Relaxed structures from a DFT study of interstitial H in amorphous In-Ga-Zn oxide (In:Ga:Zn = 10:1:1)

They can include metastable forms and reference structures, such as a clean host or a free molecule. Learned potentials proposed many of the starting structures, and made any amorphous part.

A periodic cell (Ga6HIn60O105Zn6, charge -1), relaxed in r2SCAN:
178
Lattice="13.3122 0 0 0 13.3122 0 0 0 13.3122" pbc="T T T"
In 12.099 8.821 0.264
In 2.219 2.803 0.391
Zn 7.132 6.017 0.448
O 2.916 0.765 0.631
O 9.999 8.197 0.747
In 10.019 3.624 0.772
O 9.138 5.569 0.795
O 6.469 4.134 0.888
O 1.221 11.725 0.926
In 7.674 12.621 0.854
O 11.014 1.683 1.03
O 3.691 4.138 1.042
In 8.014 8.911 1.015
O 5.839 9.279 1.047
O 6.324 0.937 1.12
In 2.755 6.129 1.072
Zn 12.946 1.975 1.226
O 3.36 8.121 1.214
Zn 5.13 11.074 1.244
In 12.39 12.211 1.244
Ga 7.342 2.531 1.366
In 2.018 9.786 1.401
O 11.832 4.652 1.482
O 8.289 10.798 1.641
O 12.476 7.458 1.844
O 12.006 10.296 1.794
In 10.698 6.511 1.95
O 0.215 0.381 2.193
O 7.169 7.285 2.242
O 3.513 11.112 2.216
O 1.262 2.839 2.274
O 8.898 2.887 2.493
In 5.082 7.972 2.536
In 2.272 12.92 2.54
In 5.317 4.343 2.715
O 1.452 5.796 2.699
O 4.218 6.147 2.924
O 8.207 13.268 2.875
In 10.031 1.141 2.997
O 6.397 2.553 3.119
O 5.955 11.781 3.101
O 11.139 12.678 3.065
In 13.179 4.163 3.184
O 1.431 9.192 3.351
In 5.954 0.559 3.517
O 3.861 0.659 3.532
In 0.302 7.491 3.56
O 9.71 6.325 3.742
Ga 7.896 6.449 3.702
In 8.02 11.277 3.667
In 11.44 10.481 3.763
O 11.859 2.447 3.91
Ga 2.756 5.385 4.049
In 2.588 2.385 4.147
O 6.946 4.942 4.089
In 12.775 0.391 4.231
O 3.92 3.932 4.184
O 9.541 9.879 4.217
O 4.689 8.883 4.324
In 4.388 10.918 4.251
O 12.529 5.831 4.422
O 1.462 0.726 4.55
In 7.888 2.964 4.631
O 2.405 11.586 4.563
O 1.338 4.038 4.775
O 12.398 8.86 4.848
O 12.782 11.637 4.948
O 9.436 1.415 5.069
O 2.244 6.692 5.228
In 0.988 10.138 5.226
O 7.427 7.263 5.3
O 7.166 10.388 5.323
O 6.681 1.001 5.481
In 10.722 5.667 5.477
In 8.62 8.867 5.811
O 9.505 4.003 5.85
In 2.863 13.148 5.891
In 11.213 2.483 6.024
In 3.887 7.924 5.979
O 3.438 1.801 6.199
In 0.655 5.445 6.211
O 4.629 11.729 6.244
O 12.362 0.75 6.262
In 6.586 5.615 6.295
O 6.891 3.578 6.463
O 10.123 7.389 6.589
O 2.472 9.353 6.568
In 8.727 0.254 6.699
O 12.056 4.422 6.747
O 4.692 6.176 6.686
In 5.462 2.088 6.951
In 11.918 8.586 6.951
O 10.144 11.941 6.959
O 0.215 7.3 7.059
In 12.267 12.098 7.057
O 0.023 10.208 7.243
In 6.409 10.556 7.245
Zn 2.442 2.788 7.562
O 4.933 9.085 7.609
O 2.138 12.412 7.731
O 10.139 1.779 7.784
O 1.568 4.481 7.802
O 8.133 9.327 7.799
In 8.703 3.457 7.859
Zn 3.46 5.266 7.928
In 3.521 10.834 7.868
O 7.529 12.236 7.898
O 7.565 1.585 7.989
O 4.334 3.557 8.136
O 7.88 5.511 8.078
In 1.401 8.5 8.252
In 9.616 6.63 8.587
In 9.448 10.777 8.614
O 11.102 9.478 8.684
O 5.068 1.041 8.764
H 7.766 1.531 8.938
In 12.347 4.628 8.879
O 11.674 6.656 8.913
O 2.818 6.841 8.873
O 12.614 12.837 9.064
Ga 6.269 13.035 9.056
O 10.164 4.481 9.163
O 5.231 11.477 9.171
O 2.24 1.876 9.266
O 12.649 2.624 9.402
In 11.188 1.148 9.508
In 4.433 8.111 9.533
O 2.832 9.669 9.451
In 1.396 13.222 9.482
O 6.318 7.221 9.658
In 4.196 2.534 10.049
In 6.821 5.243 9.961
O 10.193 12.315 10.023
O 8.02 3.156 10.071
O 0.577 8.12 10.204
O 9.449 7.754 10.346
In 11.732 8.191 10.343
O 8.182 10.582 10.409
O 7.28 0.136 10.58
O 5.022 4.569 10.578
O 0.29 4.87 10.609
In 7.507 8.648 10.612
In 0.926 2.755 10.81
In 1.76 6.35 10.794
Ga 9.489 4.04 10.86
O 0.995 11.417 10.897
In 12.149 11.619 10.888
Ga 8.614 12.23 11.037
O 5.533 9.304 11.102
O 0.875 0.728 11.348
In 4.783 11.231 11.254
O 8.327 5.377 11.429
O 3.226 7.711 11.384
In 1.786 9.488 11.399
O 3.697 13.015 11.388
Zn 7.382 1.938 11.493
O 2.898 3.204 11.713
O 11.648 9.774 11.692
O 5.48 2.231 11.872
O 10.822 3.958 12.113
O 11.697 6.893 12.226
In 10.564 1.027 12.345
In 9.57 6.845 12.34
In 1.892 12.636 12.495
In 4.887 4.28 12.611
O 7.651 7.821 12.6
O 3.366 10.354 12.595
O 11.96 12.751 12.641
In 12.738 5.039 12.715
O 9.073 12.796 12.701
O 1.438 5.778 12.841
In 4.658 8.337 12.786
O 0.228 3.015 12.949
In 4.808 0.605 12.979
O 5.876 12.008 13.019
O 8.467 2.344 13.101
O 0.835 8.999 13.191
O 5.197 6.331 13.272

A periodic cell (Ga6HIn60O105Zn6, charge -1), relaxed in HSE06:
178
Lattice="13.3122 0 0 0 13.3122 0 0 0 13.3122" pbc="T T T"
In 12.087 8.837 0.272
In 2.227 2.804 0.395
Zn 7.132 6.007 0.441
O 2.921 0.778 0.601
In 10.023 3.604 0.766
O 9.146 5.554 0.772
O 9.985 8.194 0.75
O 6.452 4.131 0.872
O 1.238 11.729 0.915
In 7.675 12.615 0.858
O 11.025 1.675 1.025
O 3.667 4.169 1.016
In 8 8.887 1.028
O 5.821 9.241 1.049
O 6.328 0.924 1.105
In 2.71 6.126 1.073
Zn 12.951 1.977 1.24
O 3.345 8.097 1.207
Ga 7.344 2.53 1.345
Zn 5.145 11.049 1.254
In 12.417 12.219 1.271
In 2.025 9.777 1.395
O 11.828 4.649 1.481
O 8.196 10.772 1.665
O 12.436 7.468 1.838
O 11.98 10.317 1.8
In 10.681 6.495 1.93
O 0.256 0.371 2.225
O 3.512 11.093 2.212
O 1.23 2.859 2.265
O 7.161 7.264 2.252
O 8.899 2.86 2.477
In 5.064 7.955 2.532
In 2.282 12.901 2.508
In 5.304 4.342 2.707
O 1.435 5.834 2.713
O 4.215 6.137 2.914
O 8.222 13.248 2.86
In 10.014 1.143 3.03
O 6.389 2.569 3.058
O 5.912 11.834 3.125
O 11.163 12.712 3.071
In 13.161 4.181 3.185
O 1.405 9.194 3.342
In 5.861 0.607 3.471
O 3.779 0.711 3.463
In 0.255 7.513 3.537
O 9.706 6.29 3.721
Ga 7.891 6.402 3.696
In 7.976 11.3 3.678
In 11.439 10.508 3.77
O 11.838 2.441 3.924
Ga 2.745 5.39 4.042
O 3.878 3.918 4.136
O 6.925 4.918 4.112
In 12.775 0.392 4.245
In 2.538 2.388 4.164
O 4.651 8.883 4.303
O 9.545 9.968 4.27
In 4.373 10.917 4.256
O 12.513 5.847 4.422
O 2.4 11.62 4.546
O 1.416 0.776 4.672
In 7.798 2.905 4.681
O 1.311 4.062 4.758
O 12.393 8.876 4.835
O 12.79 11.634 4.951
O 9.381 1.38 5.118
In 0.998 10.148 5.212
O 2.289 6.662 5.272
O 7.473 7.239 5.294
O 7.119 10.342 5.281
O 6.521 1.157 5.388
In 10.704 5.649 5.469
In 8.62 8.868 5.786
O 9.504 3.976 5.859
In 2.837 13.155 5.916
In 11.202 2.49 6.023
In 3.897 7.937 5.983
O 3.42 1.8 6.211
In 0.645 5.46 6.198
O 4.604 11.732 6.236
O 12.275 0.719 6.251
In 6.613 5.64 6.324
O 6.889 3.621 6.525
O 10.146 7.374 6.584
O 2.476 9.361 6.56
O 12.053 4.421 6.737
O 4.734 6.224 6.718
In 8.915 0.239 6.836
In 5.429 2.134 6.944
In 11.934 8.583 6.92
O 10.2 11.89 7.04
O 0.22 7.31 7.06
In 12.302 12.092 7.077
O 0.027 10.208 7.226
In 6.426 10.573 7.214
Zn 2.424 2.789 7.585
O 4.945 9.117 7.612
O 8.152 9.363 7.746
O 10.198 1.783 7.836
O 1.544 4.491 7.78
O 7.514 12.262 7.842
O 2.156 12.411 7.759
O 7.627 1.588 7.933
In 8.72 3.467 7.868
Zn 3.441 5.29 7.892
In 3.539 10.836 7.876
O 4.293 3.573 8.136
O 7.919 5.536 8.097
In 1.412 8.502 8.244
In 9.667 6.622 8.592
O 11.122 9.397 8.672
In 9.496 10.697 8.656
O 5.143 1.102 8.772
H 7.776 1.532 8.888
In 12.379 4.609 8.868
O 2.817 6.855 8.874
O 11.703 6.616 8.952
Ga 6.285 13.041 9.037
O 12.63 12.839 9.081
O 10.192 4.463 9.156
O 5.229 11.506 9.183
O 2.264 1.863 9.288
O 12.699 2.627 9.409
O 2.832 9.667 9.44
In 4.43 8.118 9.528
In 1.4 13.224 9.495
In 11.244 1.169 9.566
O 6.309 7.229 9.663
In 4.216 2.558 10.044
In 6.852 5.267 9.962
O 10.221 12.238 10.046
O 8.046 3.159 10.058
O 0.589 8.134 10.198
O 9.445 7.754 10.333
In 11.757 8.167 10.351
O 8.174 10.559 10.393
O 7.324 0.128 10.544
O 5.088 4.54 10.582
O 0.316 4.866 10.605
In 7.499 8.634 10.63
In 0.959 2.757 10.822
Ga 9.511 4.039 10.85
In 1.744 6.369 10.793
O 0.996 11.416 10.914
In 12.161 11.615 10.922
Ga 8.627 12.205 11.025
O 5.528 9.294 11.106
O 0.88 0.728 11.349
In 4.787 11.216 11.261
O 8.36 5.386 11.405
O 3.218 7.708 11.372
In 1.788 9.489 11.402
O 3.695 12.979 11.407
Zn 7.383 1.937 11.464
O 2.917 3.215 11.714
O 11.664 9.755 11.685
O 5.479 2.212 11.869
O 10.828 3.951 12.116
O 11.688 6.883 12.227
In 9.575 6.851 12.333
In 10.562 0.987 12.365
In 1.891 12.647 12.491
In 4.886 4.284 12.604
O 7.672 7.825 12.6
O 3.377 10.315 12.588
In 12.734 5.025 12.698
O 11.963 12.727 12.674
O 9.06 12.769 12.698
O 1.405 5.812 12.838
In 4.638 8.322 12.78
O 0.254 3.019 12.945
In 4.812 0.595 12.966
O 5.87 12.001 13.025
O 8.471 2.339 13.086
O 5.217 6.332 13.23
O 0.82 9.029 13.196

A periodic cell (Ga6In60O105Zn6), relaxed in r2SCAN:
177
Lattice="13.3122 0 0 0 13.3122 0 0 0 13.3122" pbc="T T T"
In 12.092 8.85 0.224
In 2.221 2.75 0.351
Zn 7.246 5.809 0.505
O 2.938 0.699 0.594
O 9.179 5.528 0.721
O 9.998 8.193 0.678
Zn 4.766 10.864 0.747
In 10.007 3.569 0.781
O 6.457 3.997 0.873
In 7.995 8.905 0.947
O 5.837 9.248 0.908
O 1.198 11.663 0.91
O 3.651 4.165 0.955
In 2.703 6.143 1.024
O 3.43 8.094 0.988
In 7.531 12.425 0.969
O 11.043 1.661 1.145
O 6.257 0.839 1.16
Zn 12.982 1.896 1.276
Ga 7.312 2.396 1.37
O 11.813 4.643 1.402
In 1.986 9.688 1.386
In 12.434 12.207 1.355
O 12.486 7.45 1.764
O 11.972 10.278 1.823
O 8.301 10.672 1.837
In 10.699 6.513 1.88
O 3.52 11.01 2.142
O 1.25 2.81 2.242
O 7.158 7.255 2.167
O 0.295 0.332 2.352
In 5.063 7.959 2.413
O 8.862 2.838 2.455
In 2.297 12.819 2.463
O 1.4 5.782 2.628
In 5.283 4.309 2.672
O 4.178 6.134 2.818
O 8.217 13.21 2.876
In 9.995 1.07 2.997
O 6.354 2.514 3.119
In 13.147 4.139 3.144
O 5.955 11.811 3.176
O 11.197 12.669 3.155
O 1.445 9.119 3.319
In 5.848 0.547 3.528
O 3.724 0.635 3.541
In 0.256 7.457 3.529
Ga 7.852 6.447 3.667
O 9.676 6.454 3.667
In 11.406 10.506 3.8
In 7.958 11.285 3.811
O 11.869 2.42 3.927
O 6.901 4.935 4.027
Ga 2.712 5.369 3.98
O 3.853 3.909 4.095
In 2.512 2.36 4.163
O 4.638 8.836 4.207
In 4.372 10.876 4.166
In 12.76 0.407 4.392
O 12.46 5.808 4.352
O 2.354 11.624 4.446
In 7.862 2.973 4.586
O 1.293 4.059 4.718
O 9.601 10.195 4.702
O 12.392 8.853 4.798
O 1.323 0.903 4.954
O 9.408 1.402 5.019
O 12.788 11.632 5.043
O 2.218 6.669 5.168
In 1.012 10.106 5.167
O 7.402 7.205 5.297
O 7.042 10.215 5.335
O 6.655 0.952 5.44
In 10.649 5.683 5.399
O 9.437 4.049 5.699
In 3.888 7.884 5.888
In 8.535 8.8 5.903
In 2.868 13.142 5.863
In 11.094 2.566 5.952
O 3.496 1.791 6.172
In 0.616 5.403 6.19
O 4.568 11.707 6.153
In 6.565 5.571 6.3
O 6.867 3.542 6.439
O 12.218 0.777 6.509
O 2.49 9.327 6.487
O 10.07 7.363 6.588
In 8.574 0.384 6.672
O 11.993 4.442 6.733
O 4.669 6.153 6.663
In 11.904 8.509 6.892
In 5.45 2.042 6.983
O 0.222 7.268 6.997
In 12.426 11.964 7.128
O 0.082 10.079 7.222
In 6.341 10.604 7.24
Zn 2.423 2.731 7.519
O 4.92 9.049 7.538
O 10.339 12.376 7.508
O 9.939 1.945 7.649
O 2.074 12.344 7.68
O 1.529 4.426 7.767
In 3.509 10.806 7.796
O 7.635 12.171 7.818
Zn 3.427 5.224 7.888
O 8.028 9.312 7.924
O 7.341 1.447 8.03
In 8.431 3.334 8.007
O 4.288 3.532 8.136
O 7.818 5.462 8.116
In 1.402 8.477 8.198
In 9.426 10.797 8.468
In 9.626 6.503 8.584
O 11.085 9.516 8.553
In 11.296 0.914 8.817
O 4.889 0.967 8.778
O 2.804 6.808 8.841
In 12.289 4.547 8.873
O 11.687 6.638 8.875
Ga 6.426 13.275 8.93
O 5.313 11.563 8.982
O 12.701 12.655 9.145
O 2.117 1.845 9.228
O 10.121 4.446 9.203
In 4.451 8.099 9.432
O 2.855 9.643 9.393
O 12.443 2.516 9.473
In 1.543 13.141 9.516
O 6.335 7.259 9.707
In 4.118 2.493 10.028
In 6.787 5.289 10.048
O 7.9 3.207 10.129
O 9.485 7.789 10.238
O 0.602 8.091 10.177
In 11.742 8.238 10.256
In 7.599 8.831 10.367
O 8.602 10.736 10.386
O 10.223 0.099 10.555
O 4.958 4.58 10.559
O 0.256 4.785 10.586
O 7.134 0.057 10.666
In 1.776 6.303 10.71
In 0.806 2.624 10.807
Ga 9.45 3.967 10.873
O 1.103 11.336 10.903
O 5.596 9.42 10.95
In 4.851 11.349 11.037
In 12.346 11.762 11.078
Ga 8.656 12.414 11.075
O 3.327 7.698 11.34
O 3.702 13.091 11.254
O 0.838 0.58 11.367
Zn 7.319 1.892 11.436
In 1.891 9.415 11.379
O 8.386 5.382 11.452
O 11.701 9.835 11.635
O 2.817 3.113 11.663
O 5.446 2.233 11.864
O 10.69 3.317 12.049
O 11.652 6.795 12.154
In 9.52 6.957 12.247
O 7.679 8.072 12.397
In 10.386 0.973 12.548
O 3.383 10.574 12.503
In 2.018 12.522 12.485
In 4.895 4.226 12.578
In 4.986 8.15 12.574
In 12.793 5.025 12.699
O 1.45 5.799 12.748
O 11.924 12.836 12.791
In 4.833 0.576 12.927
O 5.856 11.979 12.927
O 8.982 12.671 12.851
O 0.202 2.975 12.954
O 8.443 2.175 13.093
O 5.472 6.227 13.145
O 0.839 8.971 13.138
